Relaxed structures from a DFT study of the aqueous cleavage of the Sn-O bond of Sn(OH)3-OZn(OH)(H2O)2 (a cluster model of an oxide of In, Ga, Zn or Sn, such as IGZO or ITO) by HF; 3 further explicit waters

They can include metastable forms and fragments. Learned potentials proposed many of the starting structures.

The reactants' complex (1 F, 15 H, 10 O, 1 Sn and 1 Zn atoms, singlet), relaxed in B3LYP-D4 in a continuum of water:
28
pbc="F F F"
O -0.118 -2.479 -2.833
Zn -0.326 -1.127 -1.288
O -2.141 -0.177 -1.098
O -0.839 -2.711 -0.006
O 0.961 -0.427 0.072
Sn 0.761 1.461 1.009
O 2.7 1.353 1.65
O 1.154 2.213 -0.883
O -1.292 1.406 0.709
F -1.046 -1.769 2.308
O 0.209 0.267 2.81
O 0.507 3.224 2.006
O 0.375 0.388 -2.597
H 0.057 -3.399 -2.572
H -2.822 -0.753 -0.716
H -1.909 0.509 -0.372
H -1.663 -3.168 -0.232
H -0.955 -2.353 0.944
H 3.164 0.631 1.198
H 0.656 1.168 -2.016
H -1.652 2.306 0.678
H 1.172 -1.107 0.729
H 0.992 0.001 3.318
H -0.326 -0.611 2.6
H 1.365 3.584 2.276
H 0.555 -2.255 -3.497
H -0.304 0.73 -3.199
H 0.766 3.095 -0.998

The products' complex (1 F, 15 H, 10 O, 1 Sn and 1 Zn atoms, singlet), relaxed in B3LYP-D4 in a continuum of water:
28
pbc="F F F"
O -0.215 2.106 2.591
Zn -0.448 1.067 1.008
O 0.303 1.899 -0.687
O 0.35 -0.765 1.147
O -2.348 0.653 0.434
Sn -0.822 -1.514 -2.535
O 0.646 -1.934 -1.221
O -0.013 0.357 -2.717
O -2.525 -0.775 -1.74
F -1.54 -3.407 -2.304
O 2.276 1.882 3.389
O -0.693 -1.806 -4.511
O 2.69 -0.604 2.413
H 1.312 2.015 3.118
H 0.195 1.295 -1.502
H 1.246 2.122 -0.63
H 1.236 -0.763 1.611
H 0.483 -1.208 0.259
H 0.663 -2.886 -1.03
H -0.408 0.854 -3.45
H -3.175 -1.481 -1.591
H 2.284 1.945 4.356
H -2.425 0.113 -0.418
H 2.772 -1.236 3.143
H -1.049 -2.679 -4.744
H -0.475 3.027 2.448
H -2.914 1.432 0.318
H 2.594 0.288 2.845

An intermediate (1 F, 15 H, 10 O, 1 Sn and 1 Zn atoms, singlet), relaxed in B3LYP-D4 in a continuum of water:
28
pbc="F F F"
O 1.493 0.246 2.362
Zn 0.603 -1.173 1.075
O -0.414 -2.672 -0.014
O 2.036 -0.863 -0.364
O -0.903 0.105 0.798
Sn -0.688 1.913 -0.298
O 0.967 1.219 -1.377
O 0.61 2.416 1.241
O -0.568 3.703 -1.293
F -2.256 2.637 0.8
O -1.329 -1.488 -2.209
O -2.004 1.022 -1.63
O 1.009 -2.617 2.5
H 2.462 0.217 2.37
H 0.139 -3.422 -0.284
H -0.777 -2.272 -0.861
H 2.056 -1.572 -1.026
H 0.708 1.035 -2.293
H 1.667 -0.032 -0.848
H 1.108 -2.293 3.41
H -1.271 4.296 -0.987
H -1.702 -0.358 0.504
H -2.111 -1.909 -2.595
H -1.6 -0.54 -2.022
H -2.156 1.597 -2.396
H 1.238 1.147 1.969
H 0.39 -3.365 2.545
H 1.295 3.024 0.922

An intermediate (1 F, 15 H, 10 O, 1 Sn and 1 Zn atoms, singlet), relaxed in B3LYP-D4 in a continuum of water:
28
pbc="F F F"
O 0.829 1.917 3.246
Zn 1.198 0.981 1.657
O 2.277 1.718 0.115
O 2.002 -0.862 1.816
O -0.422 0.396 0.458
Sn -0.053 -1.013 -1.456
O 0.964 -2.198 -0.12
O 1.678 0.06 -1.749
O -1.789 -1.945 -0.896
F 0.28 -2.211 -3.042
O -1.562 2.385 -0.774
O -1.105 0.405 -2.495
O -2.21 -1.111 1.605
H -2.508 2.507 -0.599
H 2.441 -0.538 -1.805
H 2.049 2.626 -0.142
H 1.601 -1.459 1.09
H 1.841 -1.303 2.665
H 0.405 -2.927 0.193
H 2.063 1.12 -0.687
H -2.519 -1.688 -1.482
H -1.509 1.758 -1.548
H -0.902 1.224 0.123
H -2.186 -1.585 0.728
H -0.568 0.74 -3.23
H 0.643 2.848 3.058
H -1.095 -0.109 1.025
H -1.843 -1.736 2.25
